Relaxed crystal structures

Th2Co3 (Cmce), relaxed in r2SCAN:
{"group": "Cmce", "cell": {"a": 4.914, "b": 10.198, "c": 7.457}, "sites": [["Th", "8f", 0, 0.1515, 0.408], ["Co", "4a", 0, 0, 0], ["Co", "8e", 0.25, 0.3918, 0.25]]}
